Relaxed surfaces of BaPtFe3Sb12 (R-3)

Miller indices refer to the conventional cell with roughly a = 13.1 Å, c = 8.0 Å. A slab's termination, or an adsorbate's site, needn't be the most stable one. Unless it was free, the lattice is the bulk crystal's, which may come from another functional.

A (02-21) slab (3 Ba, 9 Fe, 3 Pt and 36 Sb atoms), relaxed in r2SCAN with the first 17 atoms held:
51
Lattice="9.2457 0 0 0.0193 9.2456 0 0 0 28.3201" pbc="T T F"
Sb 3.174 4.533 12.523
Sb 9.163 6.067 12.537
Sb 0.008 3.114 12.589
Sb 6.137 4.621 12.594
Fe 2.311 2.316 13.393
Fe 6.934 2.316 13.393
Pt 2.321 6.939 13.393
Fe 6.944 6.939 13.393
Sb 7.732 0.012 14.192
Sb 4.614 1.519 14.197
Sb 4.725 7.811 14.249
Sb 1.449 0.099 14.263
Sb 7.802 3.177 15.612
Sb 1.509 3.125 15.71
Ba 4.623 4.633 15.705
Sb 7.737 6.14 15.699
Sb 1.444 6.088 15.797
Sb 4.552 1.447 8.018
Sb 7.861 9.144 8.008
Sb 4.652 7.702 8.096
Sb 1.498 9.232 8.119
Fe 2.388 2.207 8.889
Pt 6.92 2.209 8.913
Fe 2.388 7.007 8.871
Fe 6.903 7.014 8.89
Sb 0.023 6.122 9.442
Sb 0.102 3.168 9.487
Sb 3.167 4.613 9.49
Sb 6.085 4.688 9.563
Sb 3.218 7.792 11.031
Sb 3.117 1.503 11.127
Sb 6.136 7.717 11.129
Sb 6.028 1.433 11.242
Ba 9.25 9.241 11.174
Sb 4.515 1.443 17.218
Sb 7.795 9.18 17.182
Sb 1.486 0.021 17.255
Sb 4.616 7.749 17.303
Pt 6.907 2.344 17.986
Fe 2.303 2.361 18.033
Fe 2.291 6.917 18.078
Fe 6.938 6.962 18.082
Sb 3.153 4.624 18.655
Sb 9.219 6.078 18.663
Sb 5.971 4.709 18.949
Sb 0.049 3.229 19.005
Sb 3.166 1.508 20.306
Sb 6.054 7.88 20.31
Ba 9.226 0.06 20.423
Sb 3.154 7.771 20.359
Sb 6.063 1.655 20.46

A (02-21) slab (6 Ba, 18 Fe, 6 Pt and 72 Sb atoms), relaxed in r2SCAN:
102
Lattice="9.2457 0 0 0.0387 18.4913 0 0 0 29.6786" pbc="T T F"
Sb 7.775 6.765 7.833
Sb 2.441 16.473 7.77
Ba 4.653 4.672 7.954
Sb 1.374 6.054 8.013
Sb 1.035 3.219 8.128
Sb 4.567 1.426 9.372
Sb 7.923 9.189 9.363
Sb 4.558 10.758 9.408
Sb 4.699 16.994 9.406
Sb 7.846 18.385 9.368
Sb 1.439 0.031 9.451
Sb 4.664 7.824 9.619
Sb 1.532 9.256 9.623
Fe 2.382 2.341 10.14
Fe 6.928 6.937 10.246
Fe 2.369 6.975 10.205
Pt 6.918 2.217 10.312
Fe 2.387 11.445 10.347
Pt 6.923 11.479 10.327
Fe 2.358 16.191 10.29
Fe 6.953 16.246 10.293
Sb 0.041 15.368 10.838
Sb 0.068 3.209 10.931
Sb 0.108 12.417 10.897
Sb 3.162 13.853 10.867
Sb 6.092 13.942 10.93
Sb 3.139 4.634 11.012
Sb 0.018 6.146 10.986
Sb 6.117 4.68 11.051
Sb 3.231 17.043 12.422
Sb 3.105 1.518 12.511
Sb 3.215 7.795 12.491
Sb 6.168 16.959 12.542
Sb 6.145 7.723 12.583
Sb 3.135 10.741 12.584
Ba 0.04 18.481 12.55
Sb 6.021 1.42 12.661
Ba 9.232 9.245 12.673
Sb 6.04 10.685 12.694
Sb 3.182 13.778 13.871
Sb 6.157 13.857 13.929
Sb 9.183 15.309 13.881
Sb 3.174 4.536 13.967
Sb 6.135 4.622 14.026
Sb 9.164 6.051 14
Sb 0.03 12.382 13.952
Sb 0.015 3.126 14.057
Fe 2.311 2.316 14.839
Fe 6.934 2.316 14.839
Fe 2.331 11.562 14.839
Fe 6.954 11.562 14.839
Pt 2.339 16.194 14.812
Fe 6.97 16.193 14.818
Pt 2.323 6.93 14.867
Fe 6.937 6.931 14.861
Sb 4.608 1.507 15.622
Sb 7.733 0.011 15.653
Sb 1.449 0.096 15.711
Sb 7.75 9.266 15.749
Sb 4.632 10.742 15.726
Sb 4.743 17.073 15.679
Sb 4.724 7.815 15.798
Sb 1.479 9.345 15.808
Sb 7.847 3.212 17.017
Sb 7.867 12.439 16.985
Ba 4.675 13.879 17.006
Ba 4.622 4.642 17.128
Sb 7.739 6.165 17.137
Sb 1.527 12.383 17.095
Sb 7.762 15.401 17.096
Sb 1.518 3.114 17.168
Sb 1.447 15.329 17.188
Sb 1.43 6.081 17.257
Sb 7.79 18.444 18.628
Sb 1.484 -0.001 18.666
Sb 4.555 1.424 18.748
Sb 7.816 9.182 18.748
Sb 4.644 16.977 18.693
Sb 4.621 7.756 18.841
Sb 1.499 9.271 18.811
Sb 4.553 10.707 18.781
Fe 2.274 11.679 19.332
Pt 6.951 2.415 19.367
Fe 2.303 6.933 19.389
Fe 6.954 6.877 19.385
Pt 6.984 11.645 19.352
Fe 6.979 16.187 19.433
Fe 2.241 2.292 19.539
Fe 2.292 16.149 19.474
Sb 3.129 13.867 20.055
Sb 9.243 15.3 20.059
Sb 3.184 4.602 20.228
Sb 0.056 3.207 20.307
Sb 6.061 4.739 20.311
Sb 9.208 6.129 20.273
Sb 0.104 12.366 20.27
Sb 5.984 13.935 20.316
Sb 3.587 1.414 21.551
Sb 3.287 17.069 21.666
Ba 9.254 18.452 21.725
Sb 6.133 16.359 21.845
Sb 2.221 6.65 21.908

A (11-20) slab (2 Ba, 6 Fe, 2 Pt and 24 Sb atoms), relaxed in r2SCAN with the first 13 atoms held:
34
Lattice="7.9902 0 0 -2.6634 7.5569 0 0 0 27.9055" pbc="T T F"
Ba 0 0 12.239
Pt 3.995 0 12.239
Fe -1.332 3.778 12.239
Sb 0.921 3.161 13.303
Sb 2.709 5.513 13.335
Sb 5.372 1.971 13.461
Sb -1.743 5.056 14.445
Sb -0.045 7.484 14.557
Sb 7.07 0.659 15.508
Fe 1.332 1.889 15.511
Sb 3.584 3.119 15.515
Fe 3.995 5.668 15.511
Sb 0.045 3.851 16.466
Sb 3.482 1.387 7.929
Sb 5.18 3.759 7.978
Sb 1.842 4.364 9.008
Sb -1.958 7.06 9.027
Fe 1.336 1.907 9.129
Fe 3.99 5.633 9.129
Sb 5.312 0.1 9.841
Sb 7.007 2.528 9.974
Sb -0.071 5.615 10.908
Sb 2.657 2.041 11.168
Sb 4.436 4.364 11.189
Sb 1.751 6.235 16.552
Sb 5.263 1.806 17.644
Sb 5.207 5.854 17.729
Sb 1.659 0.665 17.763
Pt -1.294 3.802 18.709
Fe 1.324 7.414 18.678
Ba 2.722 3.754 18.99
Sb -0.128 5.876 19.794
Sb 3.519 7.059 19.881
Sb -0.057 1.821 19.969

A (10-11) slab (2 Ba, 6 Fe, 2 Pt and 24 Sb atoms), relaxed in r2SCAN with the first 12 atoms held:
34
Lattice="8.0126 0 0 -2.6783 7.5517 0 0 0 27.8121" pbc="T T F"
Ba 0 0 12.249
Fe 4.006 0 12.249
Fe -1.339 3.776 12.249
Sb 2.729 1.964 13.211
Sb 4.406 4.395 13.317
Sb -0.013 5.659 13.381
Sb 5.338 0.036 14.443
Sb 6.955 2.521 14.431
Pt 1.328 1.88 15.514
Sb 1.717 4.549 15.504
Fe 3.995 5.656 15.514
Sb -1.739 6.763 15.524
Sb 1.751 6.29 7.931
Sb 0.171 3.851 7.959
Sb 7.242 0.685 9.016
Sb 3.529 3.071 9.014
Fe 1.349 1.945 9.143
Pt 4.001 5.658 9.201
Sb -1.574 5.02 10.019
Sb 0.039 7.485 9.99
Sb 5.362 1.882 11.016
Sb 0.892 3.179 11.204
Sb 2.535 5.583 11.332
Sb 3.705 1.276 16.563
Sb 5.285 3.727 16.559
Sb -0.038 5.665 17.736
Sb 3.639 6.882 17.739
Sb -0.02 1.759 17.846
Fe 4.01 0.099 18.675
Fe 6.544 3.713 18.672
Ba 2.57 3.814 18.95
Sb 5.38 1.826 19.669
Sb 1.798 0.497 19.868
Sb 5.431 5.663 19.86

A (13-41) slab (4 Ba, 12 Fe, 4 Pt and 48 Sb atoms), relaxed in r2SCAN with the first 27 atoms held:
68
Lattice="9.2457 0 0 -4.5841 14.6094 0 0 0 27.1365" pbc="T T F"
Sb 3.128 2.89 11.815
Sb 6.091 2.85 11.92
Sb 1.463 6.208 12.237
Sb -1.49 6.318 12.255
Fe -2.282 8.758 12.288
Pt 2.34 8.758 12.288
Sb -3.075 11.199 12.322
Sb 3.218 11.308 12.34
Sb 3.174 0.057 12.656
Sb 6.137 0.017 12.762
Sb 0.011 3.359 13.247
Sb 4.745 8.22 13.385
Fe 2.331 4.373 13.751
Fe 6.954 4.373 13.751
Ba 0.039 11.678 13.751
Sb -0.083 0.526 14.117
Sb 4.651 5.387 14.255
Sb -1.475 8.729 14.74
Sb 1.488 8.689 14.846
Sb 6.151 2.428 15.247
Sb -3.14 12.047 15.162
Sb 3.152 12.157 15.181
Pt -2.263 14.597 15.214
Fe 2.36 14.597 15.214
Sb 3.198 2.538 15.266
Sb -1.43 5.896 15.582
Sb 1.533 5.856 15.688
Ba 9.203 0.088 7.905
Sb 4.54 3.216 8.242
Sb -0.011 8.501 8.284
Sb -1.432 5.222 8.835
Sb -3.103 11.684 8.832
Sb 3.123 11.698 8.842
Sb 1.472 5.096 8.998
Sb 6.013 0.271 9.095
Sb 3.172 0.485 9.395
Pt 6.841 2.845 9.435
Fe 2.452 2.872 9.437
Sb 3.148 8.946 9.702
Sb 6.087 9.005 9.893
Fe 1.394 7.326 9.971
Fe -1.406 7.366 9.985
Sb 0.089 2.409 10.391
Sb 0.034 12.094 10.363
Ba 4.654 5.841 10.685
Fe -2.273 13.107 10.797
Fe 2.328 13.107 10.827
Sb -0.056 9.27 11.217
Sb 4.66 14.14 11.309
Sb 4.649 9.2 16.268
Sb 0.119 14.092 16.399
Fe -2.219 10.234 16.676
Fe 2.297 10.245 16.669
Ba 0.023 2.858 16.759
Sb 0.035 11.203 17.041
Sb 4.588 6.42 17.188
Sb -3.149 14.301 17.72
Sb 3.07 14.48 17.68
Fe 2.209 5.802 18.034
Pt 7.081 5.828 18.039
Sb 3.34 3.49 18.052
Sb 1.505 8.221 18.1
Sb 6.16 3.354 18.216
Sb -1.384 8.351 18.186
Sb -3.149 11.586 18.643
Sb 3.191 11.685 18.591
Sb 3.83 0.732 18.962
Sb 0.151 5.453 19.249

A (12-32) slab (8 Ba, 24 Fe, 8 Pt and 96 Sb atoms), relaxed in r2SCAN:
136
Lattice="9.2457 0 0 0.0387 29.2557 0 0 0 27.4875" pbc="T T F"
Fe 2.321 5.741 8.159
Fe 6.963 5.847 8.18
Sb 3.187 10.313 8.787
Sb 6.116 10.278 8.81
Sb 7.836 24.915 8.85
Sb 1.516 24.953 8.837
Sb 4.544 0.407 8.865
Sb 0.012 5.309 8.903
Sb 9.218 15.025 8.874
Sb 4.489 19.745 8.887
Ba 0.046 8.895 9.242
Ba 4.661 23.457 9.203
Sb 3.289 13.55 9.313
Sb 7.675 18.423 9.323
Sb 1.641 18.582 9.335
Sb 3.142 3.773 9.37
Sb 6.079 3.912 9.367
Sb 7.9 28.229 9.365
Fe 2.392 1.386 9.548
Sb 6.102 13.671 9.455
Fe 7.054 15.976 9.526
Sb 1.489 28.333 9.489
Pt 6.907 1.404 9.55
Pt 2.324 15.999 9.553
Sb 3.208 7.412 9.705
Sb 7.848 22.05 9.659
Sb 0.103 2.444 9.751
Sb 4.77 17.004 9.765
Sb 1.482 22.107 9.843
Sb 6.166 7.437 9.866
Sb 0.042 12.339 9.947
Sb 4.671 26.976 10.005
Fe 2.325 11.679 10.795
Fe 6.976 11.686 10.785
Fe 2.382 26.358 10.825
Fe 6.949 26.361 10.818
Sb 4.535 20.818 11.617
Sb 9.162 6.241 11.696
Sb 4.645 11.171 11.756
Sb 0.041 25.823 11.77
Sb 3.114 1.402 11.899
Sb 7.757 16.053 11.861
Sb 6.024 1.39 12.019
Sb 1.409 16.045 11.988
Sb 7.806 19.355 12.102
Sb 1.542 19.46 12.133
Sb 3.169 4.73 12.169
Sb 6.14 4.833 12.183
Pt 2.335 7.321 12.244
Pt 6.966 21.942 12.183
Fe 2.325 21.958 12.227
Fe 6.938 7.331 12.258
Sb 7.76 9.761 12.291
Sb 1.469 9.866 12.339
Sb 3.153 24.39 12.277
Sb 6.104 24.493 12.324
Ba 4.615 14.622 12.41
Ba 9.221 0.001 12.456
Sb 0.013 3.417 12.642
Sb 4.653 18.023 12.647
Sb 7.824 13.207 12.688
Sb 0.107 23.059 12.735
Sb 3.219 27.841 12.745
Sb 4.725 8.44 12.826
Sb 1.514 13.193 12.793
Sb 6.164 27.818 12.846
Fe 6.933 2.928 13.748
Fe 2.332 17.555 13.739
Fe 6.953 17.557 13.732
Fe 2.312 2.927 13.755
Sb 3.14 21.922 14.642
Sb 7.751 7.291 14.695
Sb 4.54 12.044 14.661
Sb 6.084 21.898 14.742
Sb 4.612 2.461 14.841
Sb 1.441 7.276 14.8
Sb 9.252 17.067 14.845
Sb 9.197 26.68 14.753
Ba 0.044 20.483 15.032
Ba 4.65 5.862 15.078
Sb 7.796 10.618 15.149
Sb 1.505 10.722 15.196
Fe 2.327 13.153 15.23
Pt 6.93 13.163 15.243
Sb 3.2 25.247 15.163
Sb 6.15 25.35 15.21
Sb 3.125 15.651 15.304
Sb 6.096 15.754 15.318
Pt 2.338 27.797 15.304
Fe 6.979 27.781 15.261
Sb 7.723 1.024 15.354
Sb 1.459 1.129 15.386
Sb 7.856 4.439 15.499
Sb 3.241 19.094 15.469
Sb 1.508 4.431 15.627
Sb 6.151 19.081 15.588
Sb 4.62 9.313 15.732
Sb 9.263 23.916 15.718
Sb 0.103 14.243 15.791
Sb 4.768 28.922 15.871
Fe 2.289 8.798 16.702
Fe 6.94 8.805 16.692
Fe 2.355 23.379 16.669
Fe 6.922 23.382 16.663
Sb 9.223 8.145 17.541
Sb 4.633 22.764 17.482
Sb 3.099 13.046 17.621
Sb 7.821 27.633 17.644
Sb 4.495 3.48 17.723
Sb 9.162 18.04 17.737
Sb 6.057 13.072 17.783
Sb 1.456 27.689 17.829
Pt 6.941 4.485 17.935
Pt 2.358 19.08 17.937
Fe 6.873 19.098 17.94
Fe 2.211 4.508 17.962
Sb 3.163 6.813 18.033
Sb 7.815 21.406 17.998
Sb 3.186 16.572 18.12
Sb 6.123 16.711 18.118
Sb 1.404 21.511 18.123
Sb 7.624 1.901 18.153
Sb 1.59 2.061 18.165
Sb 5.976 6.934 18.174
Ba 9.219 11.589 18.245
Ba 4.642 26.282 18.284
Sb 4.776 0.739 18.601
Sb 0.047 5.459 18.614
Sb 9.253 15.174 18.584
Sb 4.721 20.077 18.622
Sb 1.468 24.824 18.638
Sb 3.149 10.206 18.678
Sb 6.078 10.171 18.701
Sb 7.788 24.787 18.651
Fe 2.302 14.637 19.308
Fe 6.944 14.743 19.329

A (4-3-11) slab (8 Ba, 24 Fe, 8 Pt and 96 Sb atoms), relaxed in r2SCAN:
136
Lattice="9.2457 0 0 0.0774 29.2189 0 0 0 27.5023" pbc="T T F"
Fe 7.071 0.088 8.163
Pt 2.514 29.187 8.278
Sb 3.167 10.137 8.723
Sb 7.833 24.73 8.707
Sb 1.479 24.718 8.831
Sb 4.828 0.624 8.871
Sb 6.047 10.189 8.921
Sb 8.752 15.301 8.889
Sb 0.037 5.403 8.984
Sb 4.755 19.998 9.021
Ba 4.615 26.204 9.11
Ba 9.231 11.631 9.166
Sb 3.271 6.741 9.288
Sb 3.225 16.665 9.349
Sb 7.982 21.372 9.299
Sb 1.494 2.12 9.369
Sb 7.812 2.099 9.361
Fe 2.293 4.474 9.506
Fe 7.024 4.486 9.51
Sb 6.115 6.786 9.508
Sb 6.276 16.731 9.498
Fe 2.51 19.039 9.509
Sb 1.575 21.344 9.522
Fe 7.008 19.119 9.579
Sb 4.669 3.491 9.721
Sb 9.191 8.183 9.74
Sb 4.627 22.789 9.73
Sb 3.157 13.007 9.8
Sb 0.125 18.062 9.757
Sb 7.765 27.628 9.838
Sb 6.081 12.998 9.882
Sb 1.453 27.514 9.873
Fe 6.97 8.744 10.838
Fe 2.39 23.336 10.816
Pt 2.346 8.733 10.87
Pt 7.021 23.359 10.875
Sb 9.21 14.183 11.636
Sb 4.699 28.744 11.657
Sb 7.848 4.534 11.816
Sb 3.284 19.095 11.827
Sb 1.516 4.419 11.865
Sb 4.742 9.322 11.91
Sb 6.194 19.042 11.923
Sb 0.173 23.926 11.894
Sb 7.783 0.938 12.081
Sb 1.518 0.991 12.125
Sb 3.184 15.544 12.07
Fe 2.307 13.145 12.179
Sb 6.163 15.62 12.218
Fe 2.369 27.73 12.214
Fe 6.997 27.739 12.242
Sb 7.764 10.719 12.302
Fe 6.931 13.145 12.259
Sb 3.198 25.309 12.286
Ba 4.64 5.846 12.429
Sb 1.457 10.77 12.37
Sb 6.131 25.376 12.395
Sb 4.541 2.376 12.546
Ba 9.296 20.434 12.45
Sb 9.198 17 12.605
Sb 4.623 12.133 12.691
Sb 7.793 7.299 12.832
Sb 3.208 21.889 12.807
Sb 9.304 26.717 12.772
Sb 1.467 7.194 12.885
Sb 6.128 21.823 12.907
Fe 2.318 2.912 13.715
Pt 6.945 2.928 13.741
Pt 2.359 17.52 13.761
Fe 6.986 17.536 13.788
Sb 7.837 13.254 14.617
Sb 3.253 27.844 14.596
Sb 1.511 13.149 14.67
Sb 0.077 22.95 14.731
Sb 6.173 27.778 14.695
Sb 4.681 8.316 14.811
Sb 0.105 3.448 14.897
Sb 4.762 18.072 14.956
Ba 0.008 0.014 15.052
Sb 7.846 9.678 15.132
Ba 4.664 14.602 15.074
Sb 3.25 24.291 15.108
Fe 2.372 7.304 15.243
Sb 1.54 9.729 15.2
Sb 6.183 24.358 15.216
Sb 3.14 4.828 15.284
Fe 6.997 7.303 15.323
Fe 2.384 21.928 15.26
Fe 7.013 21.937 15.288
Sb 6.12 4.904 15.432
Sb 1.521 19.51 15.421
Sb 7.786 19.457 15.377
Sb 3.11 1.407 15.579
Sb 4.562 11.126 15.592
Sb 7.788 16.03 15.637
Sb 9.208 25.742 15.608
Sb 6.019 1.353 15.675
Sb 1.456 15.914 15.686
Sb 4.682 20.923 15.845
Sb 0.094 6.265 15.866
Pt 6.958 11.715 16.632
Pt 2.36 26.308 16.627
Fe 2.334 11.704 16.664
Fe 6.991 26.332 16.686
Sb 3.222 7.45 17.621
Sb 7.928 22.153 17.629
Sb 9.178 2.387 17.745
Sb 6.147 7.441 17.703
Sb 1.616 22.04 17.664
Sb 0.113 12.265 17.762
Sb 4.634 16.958 17.781
Sb 4.754 26.878 17.772
Fe 2.296 1.329 17.923
Fe 6.793 1.409 17.993
Sb 3.027 3.717 18.004
Sb 3.188 13.663 17.994
Fe 2.28 15.962 17.992
Fe 7.01 15.974 17.996
Sb 7.806 28.323 17.98
Sb 1.492 18.35 18.141
Sb 7.809 18.328 18.133
Sb 6.078 3.784 18.153
Sb 6.033 13.707 18.214
Sb 1.399 28.295 18.204
Ba 0.073 8.817 18.337
Ba 4.766 23.464 18.393
Sb 4.549 0.45 18.482
Sb 9.266 15.046 18.518
Sb 0.552 5.147 18.614
Sb 3.257 10.259 18.582
Sb 4.476 19.825 18.631
Sb 7.902 24.949 18.671
Sb 6.137 10.312 18.78
Sb 1.548 24.937 18.796
Pt 6.867 20.48 19.224
Fe 2.233 20.361 19.339
